Relaxed structures from a DFT study of these cases, among others:
- the reaction Al* + F* + Al(CH3)3(g) → Al(CH3)* + AlF(CH3)2(g) at a top Al atom (originally bonded to 5 F) on α-AlF3(01-12) at its fivefold site
- gaseous AlF2(CH3)
- the etch reaction AlF3(s) + CH4(g) → AlF2(CH3)(g) + HF(g) of bulk AlF3 (R-3c)
- the reaction Al* + 3 F* + Al(CH3)3(g) → Al vacancy + AlF2(CH3)(g) + AlF(CH3)2(g) at a top Al atom (originally bonded to 5 F) on α-AlF3(01-12) at its fivefold site
- a top Al atom (originally bonded to 5 F) carrying 1 CH3 (the surface has 1 F fewer) on α-AlF3(01-12) at its fivefold site
- the reaction Al* + 3 F* + CH4(g) → Al vacancy + AlF2(CH3)(g) + HF(g) at a top Al atom (originally bonded to 5 F) on α-AlF3(01-12) at its fivefold site
- the vacancy left by removing a top Al atom (originally bonded to 5 F) and 3 F on α-AlF3(01-12) at its fivefold site
- the reaction Al* + F* + CH4(g) → Al(CH3)* + HF(g) at a top Al atom (originally bonded to 5 F) on α-AlF3(01-12) at its fivefold site

They can include metastable forms and reference structures, such as a clean host or a free molecule. Learned potentials proposed many of the starting structures, and made any amorphous part.

A slab (Al48CF143H3), relaxed in r2SCAN+rVV10 with the first 56 atoms held:
195
Lattice="13.872 0 0 0.5614 13.8607 0 0 0 30" pbc="T T F"
F 6.68 0.451 6
F 13.616 0.451 6.001
F 3.353 3.916 6
F 10.285 3.914 6.001
F 6.958 7.379 6.001
F 13.898 7.383 6
F 3.633 10.847 6
F 10.57 10.849 6
F 1.965 0.369 7.363
F 8.901 0.369 7.363
F 3.991 1.794 7.396
F 10.927 1.794 7.397
F 5.574 3.834 7.363
F 12.509 3.834 7.362
F 0.663 5.26 7.395
F 7.6 5.259 7.396
F 2.246 7.3 7.363
F 9.181 7.299 7.362
F 4.272 8.725 7.396
F 11.207 8.725 7.395
F 5.854 10.765 7.363
F 12.791 10.765 7.363
F 0.944 12.19 7.396
F 7.88 12.19 7.396
Al 0.153 0.141 7.579
Al 7.089 0.141 7.579
Al 3.762 3.606 7.579
Al 10.697 3.606 7.58
Al 0.434 7.072 7.579
Al 7.37 7.071 7.579
Al 4.042 10.536 7.579
Al 10.978 10.537 7.579
Al 3.605 0.18 7.966
Al 10.541 0.18 7.967
Al 0.277 3.646 7.966
Al 7.214 3.645 7.967
Al 3.886 7.111 7.966
Al 10.822 7.111 7.965
Al 0.559 10.576 7.966
Al 7.494 10.576 7.966
F 6.93 1.913 8.076
F 13.866 1.913 8.076
F 2.002 3.298 8.083
F 8.938 3.297 8.086
F 3.603 5.378 8.076
F 10.539 5.378 8.075
F 5.611 6.763 8.085
F 12.546 6.763 8.082
F 7.211 8.843 8.075
F 14.147 8.843 8.077
F 2.283 10.227 8.084
F 9.219 10.228 8.083
F 3.883 12.308 8.076
F 10.819 12.308 8.077
F 5.891 13.693 8.084
F 12.827 13.693 8.084
F 4.14 3.339 9.417
F 0.813 6.808 9.422
F 7.744 6.813 9.425
F 4.421 10.276 9.425
F 11.355 10.253 9.414
F 1.103 13.727 9.422
F 8.024 13.733 9.429
F 11.043 3.361 9.488
F 3.305 0.6 9.621
F 10.192 0.635 9.586
F 6.932 4.072 9.619
F 13.85 4.062 9.616
F 3.572 7.542 9.614
F 10.511 7.514 9.621
F 7.18 11.007 9.615
F 14.115 11.003 9.615
F 12.398 0.578 10.841
F 11.486 12.395 10.798
F 5.47 0.604 10.927
F 0.687 1.998 10.885
F 7.611 2.01 10.885
F 2.135 4.065 10.865
F 4.274 5.49 10.878
F 5.732 7.542 10.877
F 12.671 7.528 10.869
F 0.944 8.953 10.883
F 7.878 8.956 10.88
F 2.408 11.002 10.879
F 9.344 10.998 10.88
F 4.558 12.418 10.888
F 9.077 4.053 10.989
F 11.21 5.469 10.964
Al 0.28 0.275 11.137
Al 7.222 0.279 11.148
Al 3.88 3.747 11.134
Al 0.546 7.203 11.14
Al 7.484 7.212 11.145
Al 4.16 10.677 11.141
Al 11.095 10.662 11.125
Al 10.68 0.263 11.25
Al 10.831 3.731 11.289
Al 0.696 10.676 11.349
Al 7.629 10.679 11.349
Al 3.745 0.286 11.36
Al 0.426 3.739 11.356
Al 7.351 3.751 11.361
Al 4.021 7.216 11.351
Al 10.958 7.2 11.363
F 3.489 2.044 11.615
F 10.447 1.978 11.641
F 5.59 3.417 11.579
F 12.572 3.372 11.606
F 7.086 5.519 11.612
F 14.044 5.504 11.614
F 2.268 6.895 11.609
F 9.196 6.903 11.618
F 3.77 8.983 11.614
F 10.706 8.981 11.605
F 5.877 10.362 11.618
F 12.81 10.365 11.614
F 7.386 12.443 11.623
F 14.316 12.442 11.614
F 2.55 13.814 11.63
F 9.507 13.786 11.593
F 7.023 0.74 12.914
F 13.787 0.721 12.894
F 3.588 4.21 12.87
F 7.168 7.697 12.877
F 14.115 7.69 12.868
F 3.85 11.146 12.88
F 10.794 11.167 12.874
F 10.626 4.079 13.027
F 11.636 13.686 12.955
F 4.144 0.007 13.077
F 0.865 3.441 13.053
F 7.645 3.465 13.071
F 4.408 6.955 13.072
F 11.361 6.987 13.068
F 1.087 10.434 13.076
F 8.026 10.41 13.073
F 11.148 1.957 14.313
F 12.733 4.084 14.347
F 0.971 5.623 14.345
F 2.119 0.639 14.393
F 4.277 2.14 14.409
F 7.844 5.638 14.414
F 2.394 7.597 14.421
F 9.32 7.621 14.411
F 4.536 9.094 14.421
F 11.505 9.082 14.376
F 6.007 11.049 14.428
F 12.938 11.067 14.395
F 8.191 12.553 14.374
Al 0.382 0.446 14.539
Al 3.976 3.887 14.526
F 5.709 4.11 14.452
Al 0.652 7.343 14.515
Al 7.588 7.368 14.526
Al 4.258 10.823 14.529
Al 11.212 10.787 14.512
F 1.18 12.57 14.463
Al 10.883 0.296 14.621
Al 7.311 0.41 14.585
F 9.122 0.572 14.814
Al 3.881 0.408 14.908
Al 11.005 3.808 14.93
Al 0.549 3.894 14.891
Al 7.488 3.882 14.91
Al 4.152 7.336 14.917
Al 11.094 7.318 14.906
Al 0.828 10.79 14.92
Al 7.773 10.805 14.902
F 9.205 3.518 14.974
F 5.682 0.06 15.106
F 2.36 3.541 15.078
F 3.837 5.541 15.12
F 10.742 5.597 15.077
F 12.911 7.02 15.101
F 5.954 7.06 15.102
F 0.515 9.004 15.112
F 7.459 9.024 15.145
F 2.624 10.515 15.11
F 9.592 10.526 15.1
F 4.127 12.468 15.131
F 12.571 0.111 15.167
F 7.162 2.043 15.151
F 0.255 2.06 15.164
F 11.125 12.484 15.182
F 3.581 0.815 16.489
F 7.192 4.272 16.5
F 0.378 4.368 16.474
F 3.86 7.756 16.498
F 10.834 7.844 16.466
F 0.484 11.202 16.494
F 7.521 11.291 16.473
C 11.352 3.278 16.782
H 12.123 2.51 16.907
H 10.443 2.913 17.272
H 11.703 4.119 17.386

A slab (Al48CF143H3), relaxed in r2SCAN+rVV10 with the first 56 atoms held:
195
Lattice="13.872 0 0 0.5614 13.8607 0 0 0 30" pbc="T T F"
F 6.68 0.451 6
F 13.616 0.451 6.001
F 3.353 3.916 6
F 10.285 3.914 6.001
F 6.958 7.379 6.001
F 13.898 7.383 6
F 3.633 10.847 6
F 10.57 10.849 6
F 1.965 0.369 7.363
F 8.901 0.369 7.363
F 3.991 1.794 7.396
F 10.927 1.794 7.397
F 5.574 3.834 7.363
F 12.509 3.834 7.362
F 0.663 5.26 7.395
F 7.6 5.259 7.396
F 2.246 7.3 7.363
F 9.181 7.299 7.362
F 4.272 8.725 7.396
F 11.207 8.725 7.395
F 5.854 10.765 7.363
F 12.791 10.765 7.363
F 0.944 12.19 7.396
F 7.88 12.19 7.396
Al 0.153 0.141 7.579
Al 7.089 0.141 7.579
Al 3.762 3.606 7.579
Al 10.697 3.606 7.58
Al 0.434 7.072 7.579
Al 7.37 7.071 7.579
Al 4.042 10.536 7.579
Al 10.978 10.537 7.579
Al 3.605 0.18 7.966
Al 10.541 0.18 7.967
Al 0.277 3.646 7.966
Al 7.214 3.645 7.967
Al 3.886 7.111 7.966
Al 10.822 7.111 7.965
Al 0.559 10.576 7.966
Al 7.494 10.576 7.966
F 6.93 1.913 8.076
F 13.866 1.913 8.076
F 2.002 3.298 8.083
F 8.938 3.297 8.086
F 3.603 5.378 8.076
F 10.539 5.378 8.075
F 5.611 6.763 8.085
F 12.546 6.763 8.082
F 7.211 8.843 8.075
F 14.147 8.843 8.077
F 2.283 10.227 8.084
F 9.219 10.228 8.083
F 3.883 12.308 8.076
F 10.819 12.308 8.077
F 5.891 13.693 8.084
F 12.827 13.693 8.084
F 4.144 3.341 9.422
F 0.818 6.807 9.421
F 7.742 6.804 9.429
F 4.42 10.272 9.425
F 11.353 10.265 9.416
F 1.098 13.733 9.423
F 8.022 13.726 9.419
F 11.05 3.373 9.488
F 3.296 0.612 9.615
F 10.225 0.591 9.615
F 6.889 4.114 9.588
F 13.864 4.067 9.62
F 3.578 7.538 9.616
F 10.503 7.503 9.619
F 7.176 10.994 9.617
F 14.117 11.001 9.614
F 7.605 2.016 10.837
F 5.459 0.602 10.879
F 12.397 0.59 10.876
F 0.694 2.011 10.873
F 2.155 4.079 10.906
F 9.068 4.068 10.939
F 4.287 5.488 10.884
F 5.737 7.528 10.889
F 12.672 7.525 10.858
F 0.95 8.949 10.879
F 7.867 8.942 10.909
F 2.409 10.998 10.876
F 9.333 10.993 10.875
F 4.558 12.418 10.88
F 11.485 12.4 10.867
F 11.208 5.469 10.982
Al 0.273 0.282 11.141
Al 7.211 0.274 11.132
Al 3.892 3.746 11.138
Al 0.546 7.206 11.139
Al 7.488 7.203 11.145
Al 4.156 10.68 11.14
Al 11.093 10.667 11.133
Al 3.741 0.286 11.347
Al 7.356 3.748 11.259
Al 10.83 3.73 11.299
Al 10.683 0.267 11.354
Al 0.427 3.74 11.361
Al 4.018 7.219 11.352
Al 10.961 7.205 11.358
Al 0.692 10.677 11.351
Al 7.626 10.678 11.354
F 10.415 2.006 11.624
F 3.504 2.052 11.623
F 5.618 3.407 11.569
F 12.57 3.387 11.629
F 7.095 5.495 11.62
F 14.047 5.507 11.613
F 2.271 6.892 11.612
F 9.194 6.891 11.62
F 3.773 8.982 11.618
F 10.696 8.974 11.583
F 12.812 10.349 11.608
F 5.871 10.359 11.615
F 7.372 12.443 11.623
F 14.323 12.441 11.614
F 2.557 13.818 11.616
F 9.475 13.806 11.606
F 13.844 0.748 12.879
F 6.897 0.778 12.873
F 3.724 4.223 12.903
F 7.154 7.604 12.904
F 14.111 7.687 12.868
F 10.776 11.116 12.866
F 3.852 11.153 12.88
F 7.665 3.449 13
F 10.541 4.076 13.036
F 4.14 0.011 13.069
F 0.897 3.455 13.052
F 4.41 6.959 13.077
F 11.366 7.016 13.062
F 1.094 10.414 13.068
F 8.001 10.387 13.074
F 11.63 13.803 13.057
F 12.758 4.136 14.317
F 0.991 5.632 14.343
F 2.127 0.647 14.43
F 9.028 0.645 14.377
F 11.168 2.066 14.36
F 4.341 2.162 14.356
F 2.392 7.602 14.416
F 9.281 7.556 14.388
F 4.535 9.096 14.434
F 11.475 9.077 14.43
F 5.998 11.042 14.426
F 12.94 11.032 14.396
F 8.151 12.528 14.372
F 1.22 12.557 14.419
Al 0.366 0.438 14.536
Al 7.318 0.392 14.51
Al 0.641 7.347 14.518
Al 4.253 10.837 14.532
Al 11.194 10.806 14.517
Al 3.99 3.873 14.571
Al 7.567 7.369 14.56
Al 7.546 3.771 14.689
F 7.774 5.562 14.684
Al 3.889 0.416 14.893
Al 10.819 0.401 14.903
Al 0.559 3.892 14.883
F 5.792 4.077 14.854
Al 11.087 7.312 14.9
Al 4.129 7.358 14.911
Al 0.821 10.805 14.908
Al 7.769 10.801 14.912
Al 11.077 3.805 14.974
F 10.716 5.592 15.001
F 5.698 0.097 15.092
F 12.623 0.094 15.124
F 0.265 2.082 15.139
F 2.386 3.522 15.082
F 3.865 5.536 15.115
F 12.902 7.017 15.11
F 5.935 7.052 15.123
F 0.522 9.001 15.118
F 2.631 10.515 15.106
F 9.557 10.482 15.087
F 11.062 12.445 15.101
F 4.143 12.485 15.147
F 7.171 2.076 15.165
F 9.147 3.564 15.192
F 7.438 9.007 15.159
F 10.415 0.694 16.488
F 3.658 0.911 16.464
F 0.441 4.386 16.463
F 3.856 7.729 16.507
F 10.754 7.761 16.47
F 0.525 11.211 16.491
F 7.481 11.254 16.484
C 11.447 3.549 16.865
H 12.183 2.77 17.072
H 11.837 4.464 17.319
H 10.551 3.261 17.42

A slab (Al48CF143H3), relaxed in r2SCAN+rVV10 with the first 56 atoms held:
195
Lattice="13.872 0 0 0.5614 13.8607 0 0 0 30" pbc="T T F"
F 6.68 0.451 6
F 13.616 0.451 6.001
F 3.353 3.916 6
F 10.285 3.914 6.001
F 6.958 7.379 6.001
F 13.898 7.383 6
F 3.633 10.847 6
F 10.57 10.849 6
F 1.965 0.369 7.363
F 8.901 0.369 7.363
F 3.991 1.794 7.396
F 10.927 1.794 7.397
F 5.574 3.834 7.363
F 12.509 3.834 7.362
F 0.663 5.26 7.395
F 7.6 5.259 7.396
F 2.246 7.3 7.363
F 9.181 7.299 7.362
F 4.272 8.725 7.396
F 11.207 8.725 7.395
F 5.854 10.765 7.363
F 12.791 10.765 7.363
F 0.944 12.19 7.396
F 7.88 12.19 7.396
Al 0.153 0.141 7.579
Al 7.089 0.141 7.579
Al 3.762 3.606 7.579
Al 10.697 3.606 7.58
Al 0.434 7.072 7.579
Al 7.37 7.071 7.579
Al 4.042 10.536 7.579
Al 10.978 10.537 7.579
Al 3.605 0.18 7.966
Al 10.541 0.18 7.967
Al 0.277 3.646 7.966
Al 7.214 3.645 7.967
Al 3.886 7.111 7.966
Al 10.822 7.111 7.965
Al 0.559 10.576 7.966
Al 7.494 10.576 7.966
F 6.93 1.913 8.076
F 13.866 1.913 8.076
F 2.002 3.298 8.083
F 8.938 3.297 8.086
F 3.603 5.378 8.076
F 10.539 5.378 8.075
F 5.611 6.763 8.085
F 12.546 6.763 8.082
F 7.211 8.843 8.075
F 14.147 8.843 8.077
F 2.283 10.227 8.084
F 9.219 10.228 8.083
F 3.883 12.308 8.076
F 10.819 12.308 8.077
F 5.891 13.693 8.084
F 12.827 13.693 8.084
F 4.142 3.341 9.417
F 0.819 6.812 9.421
F 7.742 6.806 9.425
F 4.425 10.273 9.429
F 11.363 10.263 9.414
F 1.096 13.727 9.424
F 8.019 13.726 9.428
F 11.039 3.371 9.483
F 3.3 0.6 9.618
F 10.226 0.58 9.618
F 6.93 4.069 9.622
F 13.852 4.071 9.612
F 10.504 7.515 9.618
F 3.579 7.551 9.615
F 7.135 11.038 9.584
F 14.126 10.999 9.619
F 7.877 8.956 10.84
F 9.337 10.995 10.835
F 5.46 0.587 10.899
F 12.395 0.576 10.878
F 0.692 2.003 10.868
F 7.593 2.002 10.913
F 2.138 4.073 10.86
F 4.279 5.497 10.872
F 5.738 7.547 10.886
F 12.673 7.537 10.861
F 0.953 8.954 10.879
F 2.425 11.004 10.91
F 4.568 12.411 10.891
F 11.487 12.39 10.878
F 9.064 4.065 10.978
F 11.206 5.479 10.96
Al 0.272 0.28 11.142
Al 7.214 0.274 11.146
Al 3.877 3.751 11.132
Al 0.547 7.206 11.138
Al 7.486 7.205 11.14
Al 4.168 10.676 11.143
Al 11.101 10.664 11.127
Al 7.625 10.679 11.247
Al 10.825 3.731 11.292
Al 4.021 7.216 11.349
Al 3.738 0.289 11.355
Al 10.683 0.266 11.359
Al 0.423 3.739 11.353
Al 7.352 3.749 11.367
Al 10.963 7.202 11.356
Al 0.698 10.676 11.355
F 3.493 2.048 11.615
F 10.419 1.998 11.629
F 5.588 3.427 11.581
F 12.57 3.378 11.598
F 7.083 5.526 11.629
F 14.046 5.511 11.608
F 2.274 6.902 11.614
F 9.192 6.914 11.624
F 3.782 8.987 11.626
F 10.692 8.982 11.582
F 5.898 10.347 11.609
F 12.812 10.352 11.626
F 7.385 12.414 11.617
F 14.323 12.435 11.618
F 2.554 13.807 11.615
F 9.479 13.782 11.605
F 6.886 0.634 12.914
F 13.836 0.735 12.882
F 3.595 4.229 12.868
F 7.177 7.746 12.884
F 14.12 7.698 12.867
F 10.724 11.101 12.88
F 3.957 11.153 12.909
F 0.879 3.451 13.041
F 10.611 4.103 13.01
F 8.021 10.402 12.997
F 4.121 0.011 13.078
F 7.64 3.439 13.075
F 4.421 6.956 13.073
F 11.369 7.04 13.064
F 1.122 10.414 13.069
F 11.625 13.761 13.06
F 11.186 2.03 14.325
F 12.748 4.139 14.32
F 0.989 5.64 14.326
F 12.959 11.05 14.344
F 9.004 0.512 14.363
F 2.106 0.637 14.431
F 4.27 2.149 14.41
F 5.714 4.11 14.446
F 7.861 5.625 14.361
F 2.41 7.612 14.437
F 9.306 7.669 14.392
F 4.589 9.106 14.376
F 11.476 9.103 14.446
F 1.226 12.551 14.431
Al 0.348 0.439 14.542
Al 3.981 3.901 14.523
Al 0.654 7.347 14.514
Al 7.606 7.33 14.512
Al 11.233 10.813 14.511
Al 7.289 0.435 14.579
Al 4.25 10.811 14.571
Al 7.832 10.699 14.688
F 6.074 11.007 14.773
F 8.079 12.455 14.78
Al 3.853 0.431 14.907
Al 10.811 0.402 14.895
Al 11.022 3.798 14.937
Al 0.542 3.898 14.883
Al 7.505 3.869 14.914
Al 4.163 7.343 14.905
Al 11.097 7.309 14.912
Al 0.827 10.804 14.899
F 9.207 3.506 14.988
F 10.694 5.616 14.998
F 5.655 0.08 15.108
F 12.613 0.07 15.135
F 0.255 2.08 15.143
F 2.371 3.559 15.069
F 3.861 5.561 15.135
F 12.908 7.032 15.108
F 5.984 7.078 15.103
F 0.52 9.007 15.105
F 2.636 10.486 15.124
F 9.525 10.496 15.143
F 11.069 12.411 15.137
F 4.148 12.459 15.135
F 7.151 2.047 15.184
F 7.483 9.047 15.21
F 10.375 0.665 16.476
F 3.6 0.801 16.506
F 7.182 4.343 16.477
F 0.429 4.408 16.459
F 3.934 7.841 16.475
F 10.77 7.805 16.471
F 0.5 11.199 16.479
C 11.41 3.539 16.827
H 12.13 2.746 17.044
H 11.818 4.446 17.281
H 10.502 3.279 17.377

A slab (Al48CF143H3), relaxed in r2SCAN+rVV10 with the first 56 atoms held:
195
Lattice="13.872 0 0 0.5614 13.8607 0 0 0 30" pbc="T T F"
F 6.68 0.451 6
F 13.616 0.451 6.001
F 3.353 3.916 6
F 10.285 3.914 6.001
F 6.958 7.379 6.001
F 13.898 7.383 6
F 3.633 10.847 6
F 10.57 10.849 6
F 1.965 0.369 7.363
F 8.901 0.369 7.363
F 3.991 1.794 7.396
F 10.927 1.794 7.397
F 5.574 3.834 7.363
F 12.509 3.834 7.362
F 0.663 5.26 7.395
F 7.6 5.259 7.396
F 2.246 7.3 7.363
F 9.181 7.299 7.362
F 4.272 8.725 7.396
F 11.207 8.725 7.395
F 5.854 10.765 7.363
F 12.791 10.765 7.363
F 0.944 12.19 7.396
F 7.88 12.19 7.396
Al 0.153 0.141 7.579
Al 7.089 0.141 7.579
Al 3.762 3.606 7.579
Al 10.697 3.606 7.58
Al 0.434 7.072 7.579
Al 7.37 7.071 7.579
Al 4.042 10.536 7.579
Al 10.978 10.537 7.579
Al 3.605 0.18 7.966
Al 10.541 0.18 7.967
Al 0.277 3.646 7.966
Al 7.214 3.645 7.967
Al 3.886 7.111 7.966
Al 10.822 7.111 7.965
Al 0.559 10.576 7.966
Al 7.494 10.576 7.966
F 6.93 1.913 8.076
F 13.866 1.913 8.076
F 2.002 3.298 8.083
F 8.938 3.297 8.086
F 3.603 5.378 8.076
F 10.539 5.378 8.075
F 5.611 6.763 8.085
F 12.546 6.763 8.082
F 7.211 8.843 8.075
F 14.147 8.843 8.077
F 2.283 10.227 8.084
F 9.219 10.228 8.083
F 3.883 12.308 8.076
F 10.819 12.308 8.077
F 5.891 13.693 8.084
F 12.827 13.693 8.084
F 4.138 3.338 9.417
F 11.064 3.349 9.438
F 0.809 6.805 9.423
F 7.752 6.805 9.424
F 4.422 10.269 9.425
F 11.359 10.265 9.425
F 1.092 13.731 9.422
F 8.027 13.729 9.422
F 3.294 0.6 9.616
F 10.234 0.606 9.617
F 6.902 4.077 9.61
F 13.838 4.075 9.611
F 3.579 7.535 9.617
F 10.52 7.526 9.623
F 7.184 10.995 9.616
F 14.12 10.999 9.616
F 5.456 0.592 10.886
F 12.396 0.599 10.882
F 0.674 2.012 10.87
F 7.597 2.01 10.862
F 2.132 4.07 10.858
F 9.062 4.061 10.908
F 4.277 5.482 10.882
F 11.217 5.48 10.895
F 5.746 7.534 10.885
F 12.672 7.519 10.91
F 0.949 8.945 10.875
F 7.891 8.942 10.884
F 2.414 10.99 10.885
F 9.352 10.984 10.875
F 4.559 12.409 10.884
F 11.497 12.412 10.88
Al 0.274 0.276 11.139
Al 7.212 0.274 11.139
Al 3.874 3.741 11.134
Al 0.56 7.204 11.139
Al 7.494 7.202 11.141
Al 4.167 10.67 11.142
Al 11.103 10.671 11.141
Al 10.819 3.743 11.173
Al 0.421 3.741 11.342
Al 7.34 3.739 11.338
Al 3.742 0.279 11.353
Al 10.683 0.283 11.357
Al 4.033 7.209 11.352
Al 10.961 7.198 11.371
Al 0.7 10.674 11.353
Al 7.639 10.671 11.35
F 3.485 2.042 11.61
F 10.43 2.044 11.63
F 5.584 3.415 11.586
F 12.546 3.41 11.6
F 7.095 5.508 11.606
F 14.048 5.507 11.617
F 2.278 6.887 11.613
F 9.21 6.881 11.62
F 3.78 8.971 11.618
F 10.718 8.964 11.627
F 5.886 10.347 11.612
F 12.818 10.349 11.614
F 7.39 12.433 11.613
F 14.32 12.436 11.614
F 2.551 13.81 11.609
F 9.491 13.815 11.609
F 6.912 0.729 12.876
F 13.848 0.738 12.878
F 3.577 4.202 12.877
F 10.535 4.23 12.907
F 7.219 7.67 12.887
F 14.13 7.687 12.869
F 3.869 11.13 12.88
F 10.796 11.157 12.87
F 7.651 3.432 13.046
F 0.87 3.462 13.041
F 4.116 0.005 13.073
F 11.076 0.02 13.076
F 4.444 6.936 13.068
F 11.307 6.88 13.125
F 1.085 10.4 13.073
F 8.038 10.4 13.068
F 12.708 4.13 14.241
F 7.828 5.572 14.341
F 11.471 9.077 14.29
F 9.057 0.638 14.426
F 4.231 2.135 14.408
F 0.981 5.627 14.391
F 2.431 7.593 14.372
F 4.576 9.069 14.421
F 6.026 11.02 14.419
F 1.215 12.535 14.408
F 8.175 12.526 14.425
Al 0.37 0.416 14.532
Al 7.317 0.402 14.527
F 2.114 0.621 14.465
F 11.256 2.149 14.458
Al 3.957 3.873 14.534
F 5.701 4.073 14.49
Al 7.594 7.303 14.534
Al 0.7 7.358 14.504
Al 4.283 10.805 14.528
Al 11.208 10.818 14.516
F 12.951 11.009 14.451
Al 10.947 3.904 14.588
F 9.36 7.429 14.572
Al 3.888 0.387 14.921
Al 10.825 0.418 14.924
F 9.236 3.456 14.921
Al 7.487 3.824 14.888
Al 0.528 3.878 14.859
Al 4.174 7.326 14.908
Al 11.152 7.379 14.937
Al 0.854 10.793 14.921
Al 7.789 10.777 14.911
F 5.683 0.06 15.07
F 12.625 0.082 15.115
F 0.237 2.075 15.107
F 2.331 3.571 15.121
F 3.841 5.533 15.114
F 5.97 7.013 15.124
F 12.932 7.039 15.058
F 0.558 8.988 15.14
F 7.507 8.964 15.108
F 2.653 10.479 15.089
F 9.592 10.472 15.098
F 4.147 12.446 15.136
F 11.08 12.463 15.119
F 7.144 2.033 15.15
C 10.889 5.21 16.062
F 14.035 4.318 16.425
F 3.638 0.805 16.509
F 10.523 0.803 16.512
F 7.312 4.302 16.475
H 9.927 5.545 16.453
H 11.698 5.795 16.499
F 3.851 7.739 16.485
F 10.957 7.994 16.474
F 0.583 11.209 16.505
F 7.494 11.17 16.497
H 11.054 4.3 16.683
